Relaxed surfaces of V6Mo5Ru (Immm)

Miller indices refer to the conventional cell with roughly a = 4.3 Å, b = 6.1 Å, c = 13.0 Å. A slab's termination, or an adsorbate's site, needn't be the most stable one. Unless it was free, the lattice is the bulk crystal's, which may come from another functional.

A (001) slab (10 Mo, 2 Ru and 12 V atoms), relaxed in r2SCAN with the first 8 atoms held:
24
Lattice="4.3085 0 0 0 6.0867 0 0 0 25.3584" pbc="T T F"
Mo 0 0 11.593
V 2.154 1.523 11.602
Mo 0 3.043 11.612
V 2.154 4.564 11.602
Mo 2.154 0 13.746
V 0 1.523 13.746
Ru 2.154 3.043 13.746
V 0 4.564 13.746
Mo 0 3.043 7.303
Ru 0 0 7.398
V 2.154 1.516 7.384
V 2.154 4.571 7.384
Mo 2.154 0 9.416
V 0 1.53 9.418
Mo 2.154 3.043 9.422
V 0 4.556 9.418
Mo 0 0 15.907
V 2.154 1.525 15.897
Mo 0 3.043 15.89
V 2.154 4.561 15.897
V 0 1.529 17.949
V 0 4.558 17.949
Mo 2.154 3.043 18.043
Mo 2.154 0 18.056

A (100) slab (25 Mo, 5 Ru and 30 V atoms), relaxed in r2SCAN:
60
Lattice="6.0867 0 0 0 12.9123 0 0 0 23.1969" pbc="T T F"
Mo 0 2.142 7.288
Mo 3.043 2.137 7.289
Mo 3.043 6.456 7.338
Mo 0 10.77 7.288
Mo 3.043 10.775 7.289
V 1.535 0 7.392
V 4.552 0 7.392
V 1.514 4.284 7.402
V 4.573 4.284 7.402
Ru 0 6.456 7.435
V 1.514 8.629 7.402
V 4.573 8.629 7.402
Mo 0 0 9.431
Ru 3.043 0 9.423
V 1.523 2.135 9.446
V 4.564 2.135 9.446
Mo 0 4.295 9.447
Mo 3.043 4.285 9.438
V 1.535 6.456 9.428
V 4.552 6.456 9.428
Mo 0 8.617 9.447
Mo 3.043 8.627 9.438
V 1.523 10.778 9.446
V 4.564 10.778 9.446
V 1.514 0 11.598
V 4.573 0 11.598
Mo 0 2.145 11.598
Mo 3.043 2.114 11.598
V 1.519 4.313 11.598
V 4.568 4.313 11.598
Ru 0 6.456 11.598
Mo 3.043 6.456 11.598
V 1.519 8.599 11.598
V 4.568 8.599 11.598
Mo 0 10.768 11.598
Mo 3.043 10.799 11.598
Mo 0 0 13.765
Ru 3.043 0 13.774
V 1.523 2.135 13.751
V 4.564 2.135 13.751
Mo 0 4.295 13.75
Mo 3.043 4.285 13.759
V 1.535 6.456 13.769
V 4.552 6.456 13.769
Mo 0 8.617 13.75
Mo 3.043 8.627 13.759
V 1.523 10.778 13.751
V 4.564 10.778 13.751
V 1.535 0 15.805
V 4.552 0 15.805
V 1.514 4.284 15.795
V 4.573 4.284 15.795
Ru 0 6.456 15.762
V 1.514 8.629 15.795
V 4.573 8.629 15.795
Mo 0 2.142 15.909
Mo 3.043 2.137 15.908
Mo 3.043 6.456 15.859
Mo 0 10.77 15.909
Mo 3.043 10.775 15.908

A (123) slab (25 Mo, 5 Ru and 30 V atoms), relaxed in r2SCAN:
60
Lattice="7.4555 0 0 -0.0052 10.5499 0 0 0 23.2084" pbc="T T F"
Mo 3.115 1.781 7.326
Mo 0.634 3.533 7.299
Mo 5.594 5.264 7.3
Mo 3.103 7.025 7.293
Mo 0.597 8.794 7.309
Ru 5.578 0.005 7.432
V 0.618 0.916 7.406
V 5.602 2.645 7.417
V 3.138 4.387 7.408
V 0.623 6.177 7.401
V 5.556 7.9 7.401
V 3.085 9.657 7.401
Mo 1.861 0.008 9.437
V 4.343 0.887 9.443
Mo 6.83 1.787 9.443
V 1.881 2.653 9.447
Ru 4.351 3.525 9.436
Mo 6.827 7.032 9.445
Mo 4.322 8.771 9.447
V 6.822 9.673 9.44
V 6.831 4.405 9.451
Mo 1.883 5.285 9.455
V 4.341 6.148 9.453
V 1.854 7.917 9.453
V 0.622 0.889 11.602
Mo 3.104 1.765 11.604
V 5.585 2.64 11.607
Mo 0.621 3.531 11.614
V 3.097 4.408 11.614
Mo 5.566 5.275 11.593
V 0.624 6.164 11.611
Ru 3.101 7.04 11.604
V 5.578 7.915 11.597
Mo 0.636 8.804 11.616
V 3.105 9.671 11.595
Mo 5.58 10.548 11.595
Ru 1.856 0.004 13.772
V 4.326 0.876 13.762
Mo 6.833 1.742 13.766
V 1.864 2.643 13.765
Mo 4.346 3.521 13.771
V 6.835 4.406 13.768
Mo 1.88 5.309 13.761
V 4.347 6.163 13.755
Mo 6.83 7.047 13.764
V 1.861 7.932 13.756
Mo 4.319 8.794 13.753
V 6.826 9.674 13.757
V 0.605 0.884 15.792
V 5.589 2.613 15.803
Ru 0.629 3.524 15.777
V 3.117 4.423 15.808
V 0.645 6.179 15.808
V 5.579 7.902 15.808
V 3.064 9.692 15.801
Mo 3.092 1.748 15.883
Mo 5.605 5.285 15.9
Mo 3.099 7.054 15.916
Mo 0.608 8.815 15.909
Mo 5.568 10.546 15.909

A (011) slab (20 Mo, 4 Ru and 24 V atoms), relaxed in r2SCAN:
48
Lattice="4.3085 0 0 0 14.275 0 0 0 25.5914" pbc="T T F"
Ru 2.154 13.007 7.554
V 2.154 1.15 7.934
V 0 8.551 7.903
Mo 2.154 3.85 8.297
Mo 0 11.004 8.264
V 0 13.615 8.684
V 2.154 6.356 8.786
Mo 0 1.936 9.101
Mo 2.154 9.109 9.074
V 0 4.495 9.585
V 2.154 11.687 9.588
Mo 0 7.148 9.974
Mo 2.154 0.036 10.091
V 2.154 2.623 10.489
V 0 9.74 10.503
Mo 2.154 5.187 10.962
Mo 0 12.323 10.957
V 0 0.657 11.448
V 2.154 7.78 11.415
Mo 0 3.224 11.885
Mo 2.154 10.352 11.886
V 0 5.851 12.341
V 2.154 12.986 12.356
Ru 2.154 1.319 12.828
Ru 0 8.414 12.763
V 0 11.022 13.235
V 2.154 3.882 13.25
Mo 2.154 6.509 13.707
Mo 0 13.656 13.705
V 2.154 9.076 14.143
V 0 1.953 14.176
Mo 0 4.546 14.63
Mo 2.154 11.685 14.634
V 0 7.11 15.103
V 2.154 14.267 15.088
Mo 0 9.697 15.501
Mo 2.154 2.585 15.617
V 2.154 5.238 16.006
V 0 12.321 16.004
Mo 0 0.624 16.518
Mo 2.154 7.797 16.49
V 0 3.377 16.806
V 2.154 10.393 16.907
Mo 0 5.883 17.294
Mo 2.154 13.003 17.327
V 2.154 1.182 17.689
V 0 8.583 17.658
Ru 0 11.001 18.037

A (101) slab (30 Mo, 6 Ru and 36 V atoms), relaxed in r2SCAN:
72
Lattice="6.0867 0 0 0 13.6121 0 0 0 26.8408" pbc="T T F"
V 1.523 0.162 7.513
V 4.564 0.162 7.513
Mo 0 2.032 7.986
Mo 3.043 2.023 7.994
Mo 3.043 8.989 8.093
Mo 0 8.533 8.174
V 1.558 10.786 8.682
V 4.529 10.786 8.682
V 1.51 4.087 8.763
V 4.576 4.087 8.763
Ru 0 6.073 9.344
Mo 3.043 6.114 9.251
Mo 0 12.933 9.299
Ru 3.043 12.918 9.308
V 1.527 8.147 10.01
V 4.56 8.147 10.01
V 1.521 1.363 10.073
V 4.566 1.363 10.073
Mo 0 3.417 10.708
Mo 3.043 3.423 10.697
Mo 0 10.192 10.656
Mo 3.043 10.244 10.718
V 1.531 5.45 11.372
V 4.556 5.45 11.372
V 1.516 12.238 11.381
V 4.571 12.238 11.381
Mo 0 0.673 12.065
Mo 3.043 0.65 12.054
Mo 0 7.455 12.06
Mo 3.043 7.473 12.051
V 1.522 9.52 12.738
V 4.565 9.52 12.738
V 1.52 2.737 12.77
V 4.567 2.737 12.77
Ru 0 4.764 13.417
Mo 3.043 4.77 13.432
Mo 0 11.557 13.409
Ru 3.043 11.563 13.424
V 1.521 6.807 14.102
V 4.565 6.807 14.102
V 1.524 13.59 14.071
V 4.563 13.59 14.071
Mo 3.043 2.042 14.775
Mo 0 2.065 14.787
Mo 0 8.855 14.789
Mo 3.043 8.872 14.781
V 1.528 4.089 15.46
V 4.559 4.089 15.46
V 1.513 10.877 15.468
V 4.574 10.877 15.468
Mo 0 6.083 16.123
Mo 0 12.904 16.143
Mo 3.043 12.91 16.133
Mo 3.043 6.135 16.184
V 1.523 1.352 16.768
V 4.564 1.352 16.768
V 1.517 8.18 16.831
V 4.57 8.18 16.831
Ru 0 3.409 17.533
Mo 3.043 3.394 17.541
Ru 3.043 10.254 17.496
Mo 0 10.213 17.59
V 1.533 12.241 18.078
V 4.554 12.241 18.078
V 1.485 5.541 18.159
V 4.602 5.541 18.159
Mo 0 7.338 18.748
Mo 3.043 7.794 18.667
Mo 0 0.692 18.847
Mo 3.043 0.683 18.854
V 1.52 2.552 19.328
V 4.566 2.552 19.328

A (120) slab (45 Mo, 9 Ru and 54 V atoms), relaxed in r2SCAN:
108
Lattice="10.5499 0 0 0 12.9123 0 0 0 24.525" pbc="T T F"
Mo 1.786 0 7.406
Mo 1.718 4.324 7.435
Mo 6.997 4.318 7.412
Mo 1.718 8.589 7.435
Mo 6.997 8.595 7.412
V 4.26 0 7.471
Ru 7.027 0 7.526
V 9.599 0 7.48
V 4.274 4.295 7.48
V 9.584 4.408 7.511
V 9.584 8.504 7.511
V 4.274 8.617 7.48
Mo 5.245 2.142 8.492
Mo 0 2.15 8.488
V 7.902 2.16 8.521
Mo 5.258 6.456 8.511
Mo 0 10.762 8.488
Mo 5.245 10.77 8.492
V 7.902 10.753 8.521
V 2.636 2.15 8.552
V 2.589 6.456 8.565
V 7.863 6.456 8.554
Ru 10.509 6.456 8.556
V 2.636 10.762 8.552
V 0.929 0 9.741
V 6.168 0 9.748
V 6.163 4.301 9.744
V 6.163 8.611 9.744
Ru 3.533 0 9.769
Mo 8.836 0 9.772
V 0.908 4.277 9.764
Mo 3.528 4.3 9.779
Mo 8.799 4.324 9.77
V 0.908 8.635 9.764
Mo 3.528 8.612 9.779
Mo 8.799 8.588 9.77
Mo 1.758 2.124 11.023
V 4.396 2.127 11.021
Mo 7.03 2.149 11
V 9.678 2.134 11.016
Mo 1.76 6.456 11.029
V 4.414 6.456 11.023
Ru 7.033 6.456 11.009
V 9.675 6.456 11.03
Mo 1.758 10.788 11.023
V 4.396 10.785 11.021
Mo 7.03 10.764 11
V 9.678 10.778 11.016
V 7.918 0 12.234
V 2.625 0 12.291
Mo 5.271 0 12.263
Ru 10.546 0 12.263
V 2.643 4.301 12.265
Mo 5.271 4.322 12.263
V 7.899 4.301 12.26
Mo 10.546 4.297 12.263
V 2.643 8.611 12.265
Mo 5.271 8.59 12.263
V 7.899 8.611 12.26
Mo 10.546 8.615 12.263
V 0.865 2.134 13.509
Mo 3.513 2.149 13.525
V 6.146 2.127 13.504
Mo 8.785 2.124 13.502
V 0.867 6.456 13.495
Ru 3.51 6.456 13.516
V 6.128 6.456 13.502
Mo 8.783 6.456 13.496
V 0.865 10.778 13.509
Mo 3.513 10.764 13.525
V 6.146 10.785 13.504
Mo 8.785 10.788 13.502
Mo 7.015 4.3 14.746
Mo 7.015 8.612 14.746
Mo 1.706 0 14.753
V 4.375 0 14.777
Ru 7.009 0 14.756
V 9.613 0 14.784
Mo 1.744 4.324 14.755
V 4.379 4.301 14.781
V 9.634 4.277 14.761
Mo 1.744 8.588 14.755
V 4.379 8.611 14.781
V 9.634 8.635 14.761
Mo 5.297 2.142 16.033
V 2.641 2.16 16.004
V 7.907 2.15 15.973
Mo 10.542 2.15 16.037
Ru 0.034 6.456 15.969
V 2.679 6.456 15.971
Mo 5.284 6.456 16.014
V 7.953 6.456 15.96
V 2.641 10.753 16.004
Mo 5.297 10.77 16.033
V 7.907 10.762 15.973
Mo 10.542 10.762 16.037
V 0.944 0 17.045
Ru 3.516 0 16.999
V 6.268 4.295 17.045
V 0.958 4.408 17.014
V 0.958 8.504 17.014
V 6.268 8.617 17.045
V 6.282 0 17.054
Mo 8.756 0 17.119
Mo 3.545 4.318 17.113
Mo 8.825 4.324 17.09
Mo 3.545 8.595 17.113
Mo 8.825 8.589 17.09

A (121) slab (25 Mo, 5 Ru and 30 V atoms), relaxed in r2SCAN with the first 20 atoms held:
60
Lattice="7.4555 0 0 -2.4811 9.3035 0 0 0 25.9721" pbc="T T F"
V 1.857 0.006 11.359
Mo 3.109 2.328 11.359
V 4.345 4.659 11.357
Mo 5.58 6.989 11.356
Ru 6.836 0.336 12.173
V 0.623 2.661 12.174
Mo 1.867 4.987 12.173
V 3.111 7.314 12.172
V 4.358 0.665 12.987
Mo 5.61 2.986 12.99
V -0.611 5.316 12.989
Mo 0.626 7.646 12.986
Mo 1.85 1.01 13.797
V 3.102 3.331 13.799
Mo 4.354 5.653 13.8
V -1.865 7.983 13.798
V 6.837 1.335 14.613
Ru 0.625 3.66 14.614
V 1.868 5.986 14.615
Mo 3.112 8.312 14.614
Mo 4.313 7.627 7.437
V 0.554 0.732 7.517
Ru 1.801 3.008 7.545
V 3.073 5.427 7.513
Mo 5.581 1.041 8.092
Mo 0.65 5.726 8.115
V -0.584 3.362 8.189
V 1.913 8.006 8.173
V 3.104 1.326 8.903
Mo 4.359 3.664 8.866
V 5.599 5.95 8.928
Mo -0.611 8.297 8.858
V 1.877 3.979 9.721
Ru 3.1 6.306 9.737
V 4.346 8.595 9.718
Mo 0.593 1.622 9.751
V 5.582 1.987 10.521
Mo -0.617 4.32 10.522
V 0.627 6.645 10.513
Mo 1.885 8.965 10.52
V 0.64 8.653 15.446
Mo 4.35 1.663 15.455
V 5.615 3.977 15.458
Mo -0.594 6.294 15.458
Mo 3.105 4.332 16.239
Mo -1.834 8.98 16.235
V 1.85 2.017 16.251
V 4.38 6.66 16.257
V 3.125 9.286 17.039
Mo 6.817 2.332 17.112
V 0.625 4.65 17.058
Ru 1.863 6.957 17.061
V 4.284 2.604 17.808
V -0.595 7.228 17.793
Mo 3.141 0.254 17.866
Mo 5.612 4.933 17.885
V 3.093 5.287 18.433
V 0.701 0.546 18.467
Mo 1.868 2.95 18.53
Mo 4.383 7.596 18.513

A (112) slab (40 Mo, 8 Ru and 48 V atoms), relaxed in r2SCAN:
96
Lattice="7.4573 0 0 -2.4788 14.7035 0 0 0 26.9328" pbc="T T F"
Mo 0.013 8.329 7.54
V 1.288 6.001 7.781
V 0.202 13.204 7.756
Mo 2.528 3.62 7.936
Mo 1.332 10.925 7.891
V 2.474 8.654 8.198
V 3.777 1.354 8.257
Mo 3.752 6.375 8.324
Mo 2.495 13.695 8.319
V 4.907 4.067 8.633
V 3.699 11.364 8.618
Ru 6.179 1.737 8.938
Ru 4.937 9.065 8.892
V 6.246 6.779 9.117
V 4.94 14.151 9.123
Mo 0.004 4.399 9.313
Mo -1.215 11.776 9.27
V 1.239 2.121 9.559
V 0.012 9.463 9.609
Mo 0.016 14.49 9.839
Mo 1.274 7.134 9.897
V 2.495 4.808 10.138
V 1.266 12.168 10.162
Mo 3.721 2.538 10.393
Mo 2.492 9.892 10.396
V 3.76 7.572 10.631
V 4.985 0.223 10.651
Mo 4.988 5.263 10.867
Mo 3.751 12.622 10.866
V 6.238 2.961 11.133
V 5.001 10.322 11.123
Mo 0.024 0.661 11.375
Mo -1.226 8.009 11.411
V -1.232 13.029 11.646
V 0.009 5.659 11.679
Ru 1.243 3.368 11.909
Ru 0 10.737 11.924
V 2.489 1.066 12.192
V 1.256 8.422 12.203
Mo 2.503 6.073 12.469
Mo 1.262 13.436 12.457
V 3.747 3.789 12.725
V 2.506 11.145 12.709
Mo 3.743 8.827 12.948
Mo 4.984 1.473 12.959
V 4.989 6.51 13.22
V 3.75 13.863 13.225
Mo 6.232 4.2 13.47
Mo 4.975 11.562 13.463
V -0.001 1.9 13.707
V -1.239 9.253 13.713
Mo 0.006 6.936 13.984
Mo -1.235 14.29 13.973
V 1.243 4.617 14.224
V 0.002 11.974 14.208
Mo 2.487 2.326 14.476
Mo 1.246 9.689 14.464
V 2.493 7.34 14.73
V 1.26 14.697 14.741
Ru 3.749 5.025 15.009
Ru 2.506 12.394 15.023
V 4.981 2.733 15.287
V 3.741 10.103 15.254
Mo 4.976 7.753 15.522
Mo 6.205 0.398 15.558
V 6.206 5.44 15.81
V 4.969 12.801 15.799
Mo -0.001 3.141 16.067
Mo -1.238 10.499 16.065
V 1.243 0.836 16.282
V -0.01 8.19 16.302
Mo 1.258 5.87 16.537
Mo 0.028 13.225 16.54
V 2.484 3.594 16.771
V 1.254 10.955 16.795
Mo 2.475 8.629 17.036
Mo 3.733 1.273 17.093
V 3.737 6.3 17.324
V 2.51 13.642 17.374
Mo 3.745 11.363 17.62
Mo 4.964 3.986 17.663
V 6.267 1.611 17.81
V 4.96 8.984 17.816
Ru 6.27 6.697 18.04
Ru 5.027 14.025 17.995
V 0.05 4.398 18.315
V -1.158 11.695 18.3
Mo 1.255 2.067 18.614
Mo -0.003 9.388 18.609
V 1.275 7.108 18.735
V -0.027 14.408 18.676
Mo 2.417 4.838 19.042
Mo 1.222 12.143 18.996
V 3.548 2.559 19.177
V 2.461 9.761 19.151
Mo 3.736 7.433 19.393
